Relaxed point defects in SrBaSi3Ge (Pnma)

Each is one defect in a periodic cell, named by the atoms that it adds and removes. Nearby atoms may have rearranged, and its site needn't be the most stable one. Unless it was free, the lattice is the bulk crystal's, which may come from another functional.

One Ba vacancy (Ba7Ge8Si24Sr8, charge -2), relaxed in r2SCAN:
47
Lattice="8.77 -6.6631 0 8.77 6.6631 0 0 0 11.3987" pbc="T T T"
Ge 7.037 -1.58 0.448
Ge 7.042 4.914 0.449
Ba 7.321 -4.999 0.999
Si 12.591 1.662 0.996
Si 3.74 1.66 1.064
Si 10.51 -3.808 1.687
Si 1.737 0.475 1.689
Si 10.606 0.481 1.663
Si 10.605 2.847 1.663
Sr 13.085 -1.699 2.209
Sr 4.313 -1.63 2.213
Sr 8.631 -1.534 3.372
Sr 8.632 4.871 3.375
Si 6.222 -3.802 4.029
Si 6.158 0.494 4.048
Si 14.989 0.471 4.023
Si 6.159 2.842 4.053
Ba 11.756 1.661 4.613
Si 8.167 -5.003 4.745
Ba 2.987 1.658 4.657
Si 8.098 1.664 4.776
Ge 2.62 -1.661 5.195
Ge 11.389 -1.669 5.194
Ge 6.072 1.666 6.24
Ge 14.901 1.661 6.183
Si 9.37 -1.665 6.648
Si 9.371 5.002 6.649
Ba 14.55 -1.68 6.76
Ba 5.78 -1.647 6.76
Si 11.324 3.8 7.346
Si 11.331 -2.855 7.36
Si 2.563 -0.479 7.365
Si 11.325 -0.47 7.35
Sr 8.864 -5.001 7.976
Sr 8.839 1.665 7.982
Sr 13.259 1.663 9.159
Sr 4.576 1.664 9.279
Si 6.981 -2.878 9.72
Si 7.018 -0.483 9.699
Si 15.756 -0.458 9.715
Si 7.019 3.811 9.703
Si 5.036 -1.66 10.372
Ba 10.179 -1.651 10.388
Si 13.809 -1.665 10.373
Ba 10.182 4.982 10.387
Ge 10.512 -4.999 10.94
Ge 10.532 1.664 10.941

One Ba vacancy (Ba7Ge8Si24Sr8, charge -1, atomic moments summing to 0.4 μB), relaxed in r2SCAN:
47
Lattice="8.77 -6.6631 0 8.77 6.6631 0 0 0 11.3987" pbc="T T T"
Ge 7.06 4.917 0.447
Ge 7.059 -1.589 0.45
Ba 7.357 -5.001 0.982
Si 3.74 1.66 1.07
Si 12.641 1.655 1.099
Si 10.508 -3.808 1.683
Si 10.674 0.45 1.67
Si 1.735 0.475 1.685
Si 10.68 2.88 1.666
Sr 13.11 -1.765 2.217
Sr 4.339 -1.567 2.221
Sr 8.623 -1.56 3.388
Sr 8.624 4.895 3.389
Si 6.163 -3.787 4.012
Si 6.158 0.494 4.033
Si 14.928 0.459 4.004
Si 6.162 2.845 4.039
Si 8.117 -5.002 4.665
Ba 2.977 1.662 4.652
Si 8.107 1.661 4.721
Ba 11.719 1.662 4.702
Ge 2.626 -1.663 5.202
Ge 11.396 -1.665 5.202
Ge 14.845 1.662 6.147
Ge 6.089 1.668 6.219
Si 9.369 5.007 6.65
Si 9.369 -1.668 6.65
Ba 14.548 -1.682 6.76
Ba 5.778 -1.641 6.761
Si 11.33 -2.868 7.358
Si 2.561 -0.465 7.363
Si 11.326 -0.484 7.369
Si 11.324 3.814 7.365
Sr 8.838 -5 7.935
Sr 8.825 1.662 7.946
Sr 13.264 1.663 9.172
Sr 4.586 1.664 9.288
Si 6.984 -2.881 9.72
Si 7.04 -0.487 9.697
Si 15.758 -0.455 9.714
Si 7.039 3.814 9.696
Ba 10.188 -1.693 10.363
Si 13.823 -1.687 10.384
Si 5.051 -1.639 10.385
Ba 10.189 5.026 10.365
Ge 10.517 -4.999 10.935
Ge 10.398 1.665 11.012

One Sr vacancy (Ba8Ge8Si24Sr7, charge -1, atomic moments summing to 0.4 μB), loosely relaxed in r2SCAN:
47
Lattice="8.77 -6.6631 0 8.77 6.6631 0 0 0 11.3987" pbc="T T T"
Ge 6.992 -1.622 0.489
Ge 6.994 4.955 0.487
Ba 7.329 -5 0.924
Ba 7.32 1.663 1.05
Si 12.54 1.656 0.999
Si 3.713 1.662 1.133
Si 10.552 0.466 1.608
Si 10.557 2.862 1.603
Si 10.514 -3.795 1.725
Si 1.744 0.461 1.727
Sr 13.032 -1.704 2.243
Sr 4.264 -1.63 2.246
Sr 8.682 -1.622 3.455
Sr 8.684 4.954 3.453
Si 6.24 -3.796 3.994
Si 15.001 0.457 3.981
Si 6.145 0.476 4.055
Si 6.144 2.856 4.058
Si 8.229 -5.021 4.525
Ba 11.704 1.66 4.575
Si 8.119 1.665 4.713
Ba 2.902 1.66 4.786
Ge 2.714 -1.718 5.195
Ge 11.488 -1.616 5.196
Ge 14.982 1.66 6.129
Ge 6.127 1.664 6.21
Si 9.47 -1.573 6.655
Si 9.469 4.913 6.653
Ba 5.851 -1.667 6.767
Ba 14.625 -1.661 6.766
Si 11.464 -0.403 7.335
Si 11.458 3.728 7.327
Si 11.391 -2.792 7.353
Si 2.621 -0.544 7.356
Sr 8.901 1.661 7.923
Sr 13.322 1.663 9.132
Sr 4.401 1.663 9.183
Si 6.897 -2.823 9.743
Si 15.674 -0.513 9.737
Si 6.967 -0.435 9.735
Si 6.964 3.762 9.737
Ba 10.115 -1.741 10.272
Ba 10.118 5.072 10.27
Si 13.742 -1.766 10.427
Si 4.971 -1.555 10.432
Ge 10.556 1.66 10.867
Ge 10.479 -5 10.985

One Ge vacancy (Ba8Ge7Si24Sr8, charge +2), loosely relaxed in r2SCAN:
47
Lattice="8.77 -6.6631 0 8.77 6.6631 0 0 0 11.3987" pbc="T T T"
Ge 7.089 -1.667 0.469
Ge 7.084 5.009 0.466
Ba 7.518 1.667 0.971
Si 12.572 1.667 0.961
Ba 7.396 -4.994 1.076
Si 10.892 -3.874 1.565
Si 10.599 0.483 1.642
Si 2.122 0.554 1.564
Si 4.262 1.667 1.611
Si 10.6 2.857 1.637
Sr 4.317 -1.753 2.213
Sr 13.086 -1.572 2.213
Sr 8.635 -1.608 3.457
Sr 8.631 4.951 3.455
Si 5.925 0.453 3.942
Si 5.927 2.884 3.948
Si 6.146 -3.795 4.008
Si 14.91 0.473 4.003
Si 7.918 1.666 4.5
Ba 11.692 1.665 4.622
Si 8.101 -5.002 4.666
Ba 2.795 1.668 4.852
Ge 11.39 -1.69 5.248
Ge 2.62 -1.636 5.248
Ge 5.955 1.665 6.092
Ge 14.856 1.667 6.139
Si 9.341 -1.673 6.681
Si 9.341 5.008 6.68
Ba 5.741 -1.656 6.755
Ba 14.508 -1.663 6.753
Si 11.307 -2.826 7.441
Si 2.535 -0.502 7.443
Si 11.288 -0.44 7.365
Si 11.289 3.776 7.365
Sr 8.772 -4.997 7.838
Sr 8.784 1.665 7.842
Sr 13.271 1.666 9.134
Sr 4.54 1.666 9.373
Si 7.052 -2.862 9.709
Si 7.022 -0.484 9.715
Si 15.82 -0.464 9.705
Si 7.022 3.82 9.716
Si 5.074 -1.701 10.417
Ba 10.224 -1.62 10.379
Si 13.84 -1.624 10.41
Ba 10.224 4.962 10.381
Ge 10.564 1.667 10.886

One Ge vacancy (Ba8Ge7Si24Sr8, charge -2), loosely relaxed in r2SCAN:
47
Lattice="8.77 -6.6631 0 8.77 6.6631 0 0 0 11.3987" pbc="T T T"
Ge 7.021 -1.648 0.516
Ge 7.029 4.988 0.516
Si 12.587 1.67 1.015
Ba 7.582 -4.993 1.061
Ba 7.484 1.661 1.061
Si 10.7 -3.802 1.657
Si 1.969 0.487 1.653
Si 10.627 0.48 1.709
Si 10.622 2.859 1.708
Sr 4.326 -1.701 2.281
Sr 13.096 -1.624 2.283
Sr 8.745 -1.756 3.409
Sr 8.738 5.096 3.411
Si 6.218 0.466 4.01
Si 6.233 2.877 4.019
Si 6.214 -3.8 4.098
Si 14.978 0.48 4.09
Ba 2.968 1.664 4.585
Si 8.193 -4.998 4.735
Si 8.177 1.654 4.728
Ba 11.789 1.66 4.707
Ge 2.68 -1.689 5.235
Ge 11.456 -1.64 5.234
Ge 6.144 1.664 6.168
Ge 14.972 1.665 6.263
Si 9.429 -1.626 6.685
Si 9.424 4.956 6.685
Ba 5.816 -1.655 6.801
Ba 14.588 -1.664 6.799
Si 11.367 -2.87 7.366
Si 2.59 -0.466 7.371
Si 11.398 -0.476 7.423
Si 11.394 3.803 7.419
Sr 8.892 1.661 7.983
Sr 8.928 -4.993 8.091
Sr 4.441 1.664 9.207
Sr 13.308 1.667 9.182
Si 6.996 -2.839 9.783
Si 15.769 -0.483 9.781
Si 7.016 -0.449 9.762
Si 7.018 3.789 9.764
Si 13.787 -1.711 10.413
Si 5.012 -1.603 10.409
Ba 10.241 -1.757 10.453
Ba 10.243 5.112 10.46
Si 10.588 -4.994 11.009
Ge 10.577 1.671 10.951

One Ge vacancy (Ba8Ge7Si24Sr8, charge +1, atomic moments summing to 0.3 μB), loosely relaxed in r2SCAN:
47
Lattice="8.77 -6.6631 0 8.77 6.6631 0 0 0 11.3987" pbc="T T T"
Ge 7.061 -1.669 0.478
Ge 7.058 5.012 0.479
Ba 7.393 1.666 1.015
Si 12.524 1.664 0.985
Ba 7.338 -4.993 1.055
Si 3.854 1.667 1.154
Si 10.669 -3.817 1.579
Si 1.9 0.494 1.583
Si 10.554 0.48 1.67
Si 10.555 2.856 1.666
Sr 4.271 -1.668 2.23
Sr 13.039 -1.657 2.231
Sr 8.685 -1.676 3.445
Sr 8.687 5.019 3.444
Si 6.152 -3.796 4.006
Si 6.111 0.463 4.008
Si 14.92 0.472 4.001
Si 6.111 2.875 4.013
Si 8.123 -4.998 4.641
Si 8.079 1.668 4.649
Ba 11.713 1.664 4.645
Ba 2.928 1.665 4.694
Ge 11.415 -1.678 5.254
Ge 2.648 -1.647 5.254
Ge 14.888 1.667 6.14
Ge 6.057 1.666 6.152
Si 9.377 -1.652 6.689
Si 9.379 4.992 6.688
Ba 5.781 -1.662 6.753
Ba 14.55 -1.658 6.754
Si 11.332 -2.842 7.431
Si 2.563 -0.486 7.433
Si 11.333 -0.461 7.395
Si 11.335 3.795 7.391
Sr 8.812 -4.998 7.822
Sr 8.837 1.667 7.912
Sr 4.545 1.664 9.226
Sr 13.266 1.667 9.16
Si 7.062 -2.865 9.717
Si 7.002 -0.486 9.725
Si 15.834 -0.461 9.715
Si 7.001 3.823 9.73
Si 5.061 -1.729 10.405
Ba 10.226 -1.647 10.41
Si 13.828 -1.588 10.402
Ba 10.229 4.985 10.41
Ge 10.509 1.666 10.915

One Ge vacancy (Ba8Ge7Si24Sr8, charge -1, atomic moments summing to 0.3 μB), relaxed in r2SCAN:
47
Lattice="8.77 -6.6631 0 8.77 6.6631 0 0 0 11.3987" pbc="T T T"
Ge 7.034 -1.636 0.525
Ge 7.038 4.974 0.525
Ba 7.5 -4.996 1.035
Si 12.592 1.664 1.016
Ba 7.506 1.668 1.065
Si 10.723 -3.834 1.645
Si 2.004 0.526 1.628
Si 10.629 0.478 1.707
Si 10.63 2.859 1.704
Sr 4.321 -1.71 2.298
Sr 13.089 -1.621 2.297
Sr 8.748 -1.732 3.434
Sr 8.746 5.067 3.435
Si 6.217 0.472 4.013
Si 6.222 2.868 4.02
Si 6.224 -3.807 4.084
Si 14.991 0.482 4.079
Ba 2.962 1.665 4.644
Si 8.2 -4.997 4.737
Si 8.173 1.661 4.736
Ba 11.785 1.665 4.703
Ge 2.687 -1.686 5.241
Ge 11.46 -1.641 5.241
Ge 6.138 1.665 6.172
Ge 14.968 1.668 6.248
Si 9.435 -1.629 6.692
Si 9.433 4.965 6.693
Ba 5.828 -1.657 6.79
Ba 14.6 -1.663 6.79
Si 11.377 -2.863 7.378
Si 2.604 -0.466 7.379
Si 11.405 -0.472 7.417
Si 11.403 3.804 7.415
Sr 8.9 1.665 7.978
Sr 8.926 -4.998 8.08
Sr 4.438 1.668 9.207
Sr 13.3 1.668 9.171
Si 6.986 -2.83 9.786
Si 15.751 -0.497 9.784
Si 7.007 -0.442 9.771
Si 7.011 3.779 9.77
Ba 10.231 -1.726 10.416
Si 13.786 -1.723 10.436
Si 5.015 -1.604 10.438
Ba 10.229 5.075 10.416
Ge 10.587 1.67 10.948
Si 10.53 -4.991 10.969

One Si vacancy (Ba8Ge8Si23Sr8, charge +2), loosely relaxed in r2SCAN:
47
Lattice="8.77 -6.6631 0 8.77 6.6631 0 0 0 11.3987" pbc="T T T"
Ge 7.052 -1.654 0.477
Ge 7.1 4.954 0.531
Si 3.908 2.548 0.562
Ba 7.297 -4.987 1.04
Si 12.509 1.648 1.014
Ba 7.315 1.652 1.02
Si 10.579 -3.739 1.601
Si 10.5 0.519 1.68
Si 10.554 2.911 1.653
Sr 4.391 -1.834 2.28
Sr 13.093 -1.524 2.391
Sr 8.671 -1.658 3.482
Sr 8.573 4.837 3.546
Si 6.221 -3.839 4.035
Si 6.104 0.437 4.01
Si 15.016 0.445 4.042
Si 6.106 2.819 4.023
Ba 11.754 1.645 4.645
Si 8.214 -5.014 4.659
Si 8.085 1.625 4.669
Ba 2.965 1.688 4.678
Ge 2.597 -1.651 5.184
Ge 11.422 -1.679 5.259
Ge 6.096 1.628 6.164
Ge 14.986 1.639 6.175
Ba 5.819 -1.692 6.745
Si 9.407 -1.673 6.706
Si 9.381 4.975 6.706
Ba 14.558 -1.69 6.774
Si 2.58 -0.484 7.336
Si 11.381 3.797 7.322
Si 11.37 -2.86 7.417
Si 11.376 -0.472 7.392
Sr 8.861 1.645 7.897
Sr 8.86 -5.006 7.976
Sr 4.516 1.553 9.028
Sr 13.238 1.696 9.151
Si 6.957 -2.858 9.743
Si 6.985 -0.48 9.717
Si 15.529 -0.522 9.794
Si 7.045 3.768 9.759
Ba 10.154 -1.567 10.318
Ba 10.181 4.985 10.286
Si 5.006 -1.622 10.437
Si 13.782 -2.021 10.617
Ge 10.513 1.69 10.918
Ge 10.588 -4.994 11.046

One Si vacancy (Ba8Ge8Si23Sr8, charge +4), relaxed in r2SCAN:
47
Lattice="8.77 -6.6631 0 8.77 6.6631 0 0 0 11.3987" pbc="T T T"
Ge 7.109 -1.669 0.478
Si 3.793 2.674 0.534
Ge 7.173 4.905 0.538
Ba 7.3 1.62 1.025
Si 12.489 1.722 1.015
Ba 7.282 -4.976 1.088
Si 10.516 -3.649 1.61
Si 10.502 0.523 1.668
Si 10.523 2.921 1.684
Sr 4.384 -1.821 2.268
Sr 13.084 -1.462 2.411
Sr 8.662 -1.623 3.52
Sr 8.574 4.844 3.605
Si 6.187 -3.815 4.041
Si 6.082 0.438 3.986
Si 15.012 0.46 4.045
Si 6.073 2.83 3.994
Si 8.197 -4.961 4.64
Si 8.059 1.637 4.615
Ba 2.949 1.686 4.662
Ba 11.734 1.665 4.653
Ge 11.45 -1.678 5.248
Ge 2.586 -1.624 5.227
Ge 6.074 1.64 6.134
Ge 14.954 1.646 6.168
Ba 5.851 -1.685 6.746
Si 9.45 -1.667 6.72
Ba 14.567 -1.686 6.733
Si 9.359 4.949 6.803
Si 11.375 3.79 7.336
Si 11.422 -2.856 7.404
Si 2.572 -0.476 7.354
Si 11.433 -0.465 7.38
Sr 8.874 1.61 7.845
Sr 8.89 -4.947 7.895
Sr 4.519 1.5 8.986
Sr 13.223 1.776 9.125
Si 7.018 -2.87 9.721
Si 7.033 -0.493 9.731
Si 7.091 3.706 9.723
Si 15.378 -0.589 9.919
Ba 10.213 -1.536 10.281
Ba 10.295 4.955 10.278
Si 5.057 -1.68 10.421
Si 13.812 -2.372 10.651
Ge 10.456 1.691 10.923
Ge 10.557 -5.001 11.074

One Si vacancy (Ba8Ge8Si23Sr8, charge -2), relaxed in r2SCAN:
47
Lattice="8.77 -6.6631 0 8.77 6.6631 0 0 0 11.3987" pbc="T T T"
Ge 6.975 -1.658 0.485
Ge 6.979 4.987 0.485
Ba 7.541 -5.002 1.031
Ba 7.427 1.665 1.026
Si 12.527 1.664 0.982
Si 10.636 -3.805 1.664
Si 1.908 0.485 1.656
Si 10.567 0.476 1.679
Si 10.564 2.855 1.677
Sr 4.271 -1.709 2.253
Sr 13.043 -1.625 2.251
Sr 8.696 -1.759 3.382
Sr 8.688 5.09 3.384
Si 6.17 0.462 3.98
Si 6.181 2.874 3.99
Si 6.164 -3.804 4.063
Si 14.93 0.475 4.056
Ba 2.92 1.66 4.576
Si 8.142 -5.001 4.705
Si 8.131 1.654 4.689
Ba 11.738 1.662 4.678
Ge 2.632 -1.691 5.207
Ge 11.407 -1.644 5.205
Ge 6.104 1.659 6.137
Ge 14.913 1.661 6.228
Si 9.383 -1.641 6.657
Si 9.378 4.964 6.659
Ba 5.765 -1.664 6.771
Ba 14.54 -1.669 6.772
Si 11.329 -2.87 7.338
Si 2.553 -0.473 7.345
Si 11.346 -0.477 7.393
Si 11.343 3.797 7.388
Sr 8.849 1.66 7.949
Sr 8.88 -5 8.042
Sr 4.417 1.661 9.144
Sr 13.249 1.662 9.15
Si 6.969 -0.459 9.73
Si 15.726 -0.483 9.749
Si 6.968 3.789 9.733
Si 6.954 -2.85 9.752
Ba 10.197 -1.764 10.426
Si 13.74 -1.706 10.377
Si 4.966 -1.617 10.375
Ba 10.194 5.097 10.429
Ge 10.573 -4.996 10.926
Ge 10.515 1.666 10.92

One Si vacancy (Ba8Ge8Si23Sr8, charge +1, atomic moments summing to 0.4 μB), loosely relaxed in r2SCAN:
47
Lattice="8.77 -6.6631 0 8.77 6.6631 0 0 0 11.3987" pbc="T T T"
Ge 7.042 -1.655 0.473
Ge 7.089 4.961 0.527
Si 3.855 2.489 0.576
Ba 7.359 -4.984 1.042
Ba 7.306 1.658 1.009
Si 12.514 1.664 1.024
Si 10.6 -3.73 1.646
Si 10.562 2.943 1.637
Si 10.509 0.546 1.72
Sr 4.387 -1.818 2.271
Sr 13.048 -1.553 2.365
Sr 8.708 -1.666 3.438
Sr 8.577 4.841 3.539
Si 6.228 -3.834 4.04
Si 6.116 0.44 4.011
Si 15.008 0.449 4.042
Si 6.116 2.823 4.027
Ba 2.948 1.712 4.641
Ba 11.756 1.661 4.643
Si 8.207 -5.016 4.687
Si 8.093 1.625 4.678
Ge 2.6 -1.645 5.176
Ge 11.429 -1.648 5.238
Ge 6.098 1.63 6.169
Ge 14.975 1.637 6.184
Ba 5.813 -1.692 6.749
Si 9.409 -1.674 6.683
Si 9.378 4.97 6.695
Ba 14.548 -1.685 6.776
Si 2.57 -0.482 7.328
Si 11.374 3.797 7.318
Si 11.369 -2.866 7.381
Si 11.366 -0.476 7.393
Sr 8.87 1.642 7.915
Sr 8.886 -4.987 8.011
Sr 4.466 1.566 9.046
Sr 13.232 1.697 9.158
Si 6.96 -2.861 9.74
Si 6.983 -0.48 9.717
Si 15.528 -0.514 9.795
Si 7.056 3.779 9.75
Ba 10.196 5.01 10.295
Ba 10.192 -1.659 10.375
Si 5.004 -1.629 10.423
Si 13.78 -2.043 10.611
Ge 10.512 1.678 10.931
Ge 10.573 -5.036 11.011

One Si vacancy (Ba8Ge8Si23Sr8, charge +3, atomic moments summing to 0.4 μB), relaxed in r2SCAN:
47
Lattice="8.77 -6.6631 0 8.77 6.6631 0 0 0 11.3987" pbc="T T T"
Ge 7.085 -1.659 0.477
Ge 7.135 4.926 0.54
Si 3.851 2.592 0.56
Ba 7.321 1.63 1.025
Si 12.5 1.683 0.999
Ba 7.279 -4.969 1.064
Si 10.546 -3.697 1.609
Si 10.506 0.524 1.671
Si 10.538 2.916 1.659
Sr 4.393 -1.83 2.269
Sr 13.086 -1.484 2.409
Sr 8.668 -1.633 3.501
Sr 8.573 4.835 3.578
Si 6.205 -3.824 4.037
Si 6.091 0.438 3.998
Si 15.021 0.457 4.04
Si 6.089 2.826 4.008
Si 8.21 -4.98 4.649
Si 8.07 1.63 4.644
Ba 11.742 1.663 4.643
Ba 2.961 1.694 4.677
Ge 2.582 -1.63 5.202
Ge 11.441 -1.674 5.253
Ge 6.082 1.637 6.148
Ge 14.975 1.645 6.169
Ba 5.835 -1.684 6.744
Si 9.433 -1.669 6.713
Ba 14.564 -1.686 6.743
Si 9.367 4.973 6.756
Si 2.573 -0.474 7.343
Si 11.377 3.802 7.322
Si 11.402 -2.854 7.411
Si 11.408 -0.464 7.385
Sr 8.882 -4.966 7.928
Sr 8.872 1.629 7.866
Sr 4.513 1.512 9.004
Sr 13.223 1.768 9.129
Si 6.998 -2.859 9.733
Si 7.016 -0.482 9.721
Si 7.069 3.736 9.738
Si 15.379 -0.565 9.882
Ba 10.19 -1.549 10.302
Ba 10.249 4.96 10.266
Si 5.041 -1.643 10.428
Si 13.793 -2.292 10.677
Ge 10.488 1.692 10.912
Ge 10.57 -5.014 11.071

One Si vacancy (Ba8Ge8Si23Sr8, charge -1, atomic moments summing to 0.3 μB), relaxed in r2SCAN:
47
Lattice="8.77 -6.6631 0 8.77 6.6631 0 0 0 11.3987" pbc="T T T"
Ge 6.984 -1.644 0.493
Ge 6.99 4.971 0.492
Ba 7.453 -4.998 1.004
Ba 7.451 1.662 1.03
Si 12.538 1.66 0.984
Si 10.663 -3.84 1.65
Si 1.937 0.521 1.636
Si 10.575 0.474 1.676
Si 10.576 2.854 1.673
Sr 4.269 -1.711 2.266
Sr 13.038 -1.627 2.267
Sr 8.695 -1.736 3.405
Sr 8.696 5.064 3.408
Si 6.168 0.469 3.982
Si 14.941 0.479 4.045
Si 6.174 2.866 3.989
Si 6.173 -3.81 4.051
Ba 2.915 1.662 4.631
Si 8.149 -5 4.705
Si 8.126 1.66 4.701
Ba 11.736 1.66 4.674
Ge 2.641 -1.69 5.214
Ge 11.409 -1.642 5.211
Ge 6.096 1.662 6.141
Ge 14.913 1.661 6.214
Si 9.386 -1.637 6.663
Si 9.386 4.965 6.665
Ba 5.783 -1.665 6.757
Ba 14.553 -1.664 6.754
Si 11.332 -2.863 7.349
Si 2.56 -0.474 7.353
Si 11.353 -0.472 7.387
Si 11.353 3.797 7.386
Sr 8.853 1.66 7.944
Sr 8.872 -5.001 8.035
Sr 13.248 1.664 9.139
Sr 4.412 1.663 9.154
Si 6.962 -0.452 9.738
Si 6.963 3.778 9.736
Si 6.943 -2.839 9.755
Si 15.708 -0.498 9.751
Ba 10.185 -1.735 10.389
Si 13.74 -1.721 10.401
Si 4.968 -1.614 10.402
Ba 10.185 5.071 10.389
Ge 10.503 -4.998 10.887
Ge 10.533 1.665 10.916

One interstitial Ba atom (Ba9Ge8Si24Sr8, charge +2), loosely relaxed in r2SCAN:
49
Lattice="8.77 -6.6631 0 8.77 6.6631 0 0 0 11.3987" pbc="T T T"
Si 12.512 3.042 0.208
Ge 7.058 5.006 0.437
Ge 7.079 -1.61 0.51
Ba 6.848 1.758 0.817
Ba 7.095 -5.005 1.005
Si 3.514 1.731 1.046
Si 12.209 0.96 1.224
Si 10.37 -3.637 1.677
Si 1.533 0.611 1.759
Si 10.729 2.854 1.751
Sr 13.141 -1.903 2.267
Ba 9.506 -0.084 2.324
Sr 4.313 -1.464 2.374
Sr 8.673 4.884 3.425
Si 5.98 -4.137 4.025
Sr 8.389 -2.503 4.033
Si 6.161 2.682 3.993
Si 14.725 0.19 4.138
Si 6.458 0.296 4.095
Ba 2.991 1.619 4.627
Si 7.968 -5.416 4.749
Ba 11.733 1.735 4.83
Si 8.191 1.793 4.818
Ge 11.256 -1.625 5.148
Ge 2.633 -1.628 5.244
Ge 6.16 1.549 6.189
Ge 14.798 1.511 6.249
Si 9.368 4.999 6.67
Ba 14.545 -1.815 6.763
Si 9.305 -1.58 6.823
Ba 5.686 -1.719 6.882
Si 11.252 -2.907 7.251
Si 11.367 -0.527 7.319
Si 2.531 -0.434 7.383
Si 11.344 3.851 7.406
Sr 8.768 -4.996 7.967
Sr 8.916 1.717 8.024
Sr 13.201 1.544 9.067
Sr 4.351 1.666 9.153
Si 15.681 -0.482 9.7
Si 7.224 -0.384 9.723
Si 7.044 3.818 9.673
Si 6.899 -2.759 9.774
Ba 10.262 -1.648 10.241
Si 13.787 -1.783 10.409
Si 5.094 -1.311 10.439
Ba 10.198 5.08 10.389
Ge 10.299 -4.921 10.977
Ge 10.443 1.695 11.005

One interstitial Ba atom (Ba9Ge8Si24Sr8, charge +3, atomic moments summing to 0.4 μB), loosely relaxed in r2SCAN:
49
Lattice="8.77 -6.6631 0 8.77 6.6631 0 0 0 11.3987" pbc="T T T"
Si 12.527 3.141 0.147
Ge 7.031 4.982 0.445
Ge 7.076 -1.683 0.561
Ba 6.815 1.758 0.858
Ba 7.155 -5.06 1.037
Si 3.528 1.744 1.039
Si 12.344 1.088 1.217
Si 10.381 -3.628 1.664
Si 10.776 2.955 1.706
Si 1.559 0.619 1.761
Sr 13.153 -1.885 2.276
Ba 9.611 -0.005 2.272
Sr 4.289 -1.447 2.466
Sr 8.67 4.916 3.441
Si 5.973 -4.109 4.024
Sr 8.365 -2.429 3.979
Si 6.15 2.697 3.999
Si 14.735 0.215 4.13
Si 6.454 0.315 4.06
Ba 2.965 1.63 4.638
Si 7.974 -5.363 4.725
Si 8.203 1.795 4.769
Ba 11.731 1.755 4.851
Ge 11.224 -1.607 5.151
Ge 2.625 -1.623 5.268
Ge 6.181 1.536 6.169
Ge 14.806 1.521 6.238
Si 9.366 4.992 6.692
Ba 14.549 -1.815 6.758
Si 9.296 -1.621 6.833
Ba 5.689 -1.739 6.853
Si 11.28 -2.898 7.252
Si 11.343 -0.517 7.318
Si 2.533 -0.438 7.404
Si 11.344 3.843 7.426
Sr 8.782 -5.021 7.941
Sr 8.885 1.706 8.009
Sr 13.221 1.499 9.033
Sr 4.345 1.641 9.153
Si 15.671 -0.513 9.699
Si 6.998 3.782 9.687
Si 6.925 -2.847 9.813
Si 7.086 -0.483 9.758
Ba 10.289 -1.675 10.217
Si 13.764 -1.783 10.418
Ba 10.088 5.11 10.359
Si 4.995 -1.563 10.555
Ge 10.315 -4.925 10.969
Ge 10.527 1.742 10.958

One interstitial Sr atom (Ba8Ge8Si24Sr9, charge +2), loosely relaxed in r2SCAN:
49
Lattice="8.77 -6.6631 0 8.77 6.6631 0 0 0 11.3987" pbc="T T T"
Si 12.639 -3.584 0.111
Ge 6.986 4.97 0.47
Ge 6.941 -1.699 0.597
Sr 4.717 0.59 1.036
Si 12.627 1.534 0.994
Ba 7.761 1.778 1.029
Ba 7.427 -5.007 1.084
Si 10.682 -3.735 1.589
Si 10.641 0.4 1.677
Si 1.828 0.532 1.657
Si 10.692 2.768 1.688
Sr 13.114 -1.568 2.428
Sr 4.316 -2.18 2.565
Sr 8.737 -1.701 3.438
Sr 8.724 5.001 3.453
Si 6.174 0.379 3.914
Si 6.185 2.782 3.89
Si 6.345 -3.861 4.147
Si 14.984 0.438 4.097
Si 8.142 1.575 4.609
Ba 2.925 1.588 4.701
Si 8.223 -5.159 4.796
Ba 11.734 1.574 4.757
Ge 2.622 -1.753 5.289
Ge 11.409 -1.703 5.259
Ge 6.122 1.603 6.038
Ge 14.962 1.596 6.259
Si 9.396 -1.657 6.711
Ba 14.59 -1.722 6.707
Si 9.373 4.888 6.74
Ba 5.807 -1.703 6.775
Si 11.335 -2.889 7.391
Si 2.553 -0.555 7.419
Si 11.384 -0.512 7.425
Si 11.358 3.731 7.449
Sr 8.837 1.62 7.912
Sr 8.88 -4.987 8
Sr 4.493 1.634 8.829
Sr 13.274 1.645 9.12
Si 15.663 -0.46 9.736
Si 6.998 3.806 9.706
Si 6.918 -2.819 9.811
Si 6.758 -0.419 9.897
Ba 10.029 -1.644 10.346
Si 13.762 -1.771 10.383
Ba 10.205 4.999 10.421
Si 4.897 -1.839 10.52
Ge 10.568 -4.953 10.855
Ge 10.651 1.62 10.914

One interstitial Sr atom (Ba8Ge8Si24Sr9, charge +3, atomic moments summing to 0.3 μB), loosely relaxed in r2SCAN:
49
Lattice="8.77 -6.6631 0 8.77 6.6631 0 0 0 11.3987" pbc="T T T"
Si 12.654 -3.559 0.089
Ge 6.95 4.948 0.478
Ge 6.963 -1.692 0.618
Si 12.619 1.539 0.986
Ba 7.778 1.767 1.032
Ba 7.328 -5.013 1.08
Sr 4.718 0.591 1.054
Si 10.77 -3.71 1.609
Si 1.781 0.604 1.612
Si 10.64 0.41 1.675
Si 10.692 2.783 1.674
Sr 13.113 -1.545 2.451
Sr 4.353 -2.22 2.59
Sr 8.745 -1.691 3.456
Sr 8.709 4.957 3.484
Si 6.16 0.368 3.914
Si 6.157 2.771 3.877
Si 14.987 0.437 4.089
Si 6.377 -3.862 4.15
Si 8.128 1.584 4.589
Ba 2.929 1.604 4.746
Si 8.24 -5.181 4.778
Ba 11.732 1.577 4.755
Ge 2.625 -1.745 5.292
Ge 11.41 -1.701 5.272
Ge 6.121 1.599 6.028
Ge 14.975 1.585 6.248
Si 9.397 -1.658 6.726
Ba 14.597 -1.722 6.692
Si 9.378 4.885 6.749
Ba 5.817 -1.713 6.777
Si 11.344 -2.878 7.408
Si 2.556 -0.558 7.427
Si 11.386 -0.502 7.426
Si 11.367 3.727 7.445
Sr 8.835 1.619 7.902
Sr 8.881 -4.983 7.988
Sr 4.511 1.617 8.801
Sr 13.274 1.65 9.108
Si 15.65 -0.484 9.737
Si 6.959 3.784 9.713
Si 6.924 -2.814 9.823
Si 6.748 -0.423 9.915
Ba 10.009 -1.605 10.319
Si 13.729 -1.745 10.363
Ba 10.191 4.969 10.394
Si 4.905 -1.866 10.565
Ge 10.62 -4.961 10.828
Ge 10.653 1.625 10.903
